Fr2NaGaClF5 (I4mm)

Fr2NaGaClF5 was built from Fr2NaInF6 (Fm-3m; itself a constructed crystal) by replacing In by Ga, then replacing 16.7% of the F by Cl in an ordered pattern.

The geometry is from r2SCAN (our DFT code, 500 eV cutoff) under symmetry constraints. Single-point runs followed with the hybrid HSE06 (our DFT code) and the hybrid r2SCANh (VASP). Values from PBEsol (our DFT code) follow a separate relaxation.

Computing times, on virtual CPUs of a shared AMD EPYC server
Method | k-points | One run
r2SCAN (our DFT code) | 5×5×5 | 46 s on 1 CPU
PBEsol (our DFT code) | 5×5×5 | 39 s on 1 CPU
r2SCANh (VASP) | 3×3×3 | not given
HSE06 (our DFT code) | 3×3×3 | 76 s on 1 CPU
One run is the wall time to compute the 10-atom cell from scratch, at fixed geometry with those k-points, plus any analysis of its bands, orbitals and charges, which differs between methods.

r2SCANh is a global hybrid on r2SCAN.

data_Fr2NaGaClF5
_symmetry_space_group_name_H-M 'I4mm'
_symmetry_Int_Tables_number 107
_cell_length_a 6.61
_cell_length_b 6.61
_cell_length_c 9.159
_cell_angle_alpha 90
_cell_angle_beta 90
_cell_angle_gamma 90
loop_
_atom_site_label
_atom_site_fract_x
_atom_site_fract_y
_atom_site_fract_z
Cl1 0 0 0.2503
F1 0 0 0.7266
F2 0.2965 0.2965 0.0098
Na1 0 0 0.9672
Ga1 0 0 0.5171
Fr1 0 0.5 0.2498

Na has 1 Cl at 2.59 and 5 F at 2.20 to 2.80 Å; Ga has 1 Cl at 2.44 and 5 F at 1.90 to 1.92 Å.

Property | r2SCAN | HSE06 | PBEsol | r2SCANh
Band gap (eV) | 4.97 | 5.77 | 4.13 | 5.75
Formation energy (eV/atom) | −2.776 | n/a | −2.542 | n/a
Volume per atom (Å³) | 20.01 | n/a | 19.59 | n/a
Harmonic-mean electron mass (m_e) | 0.439 | n/a | 0.426 | n/a
Long-wavelength refractive index | 1.55 | n/a | 1.61 | n/a

In r2SCAN the gap is direct; the valence edge is mainly Cl p.

At 0 K, r2SCAN finds it unstable, with imaginary vibration at the zone centre (down to 57i cm⁻¹).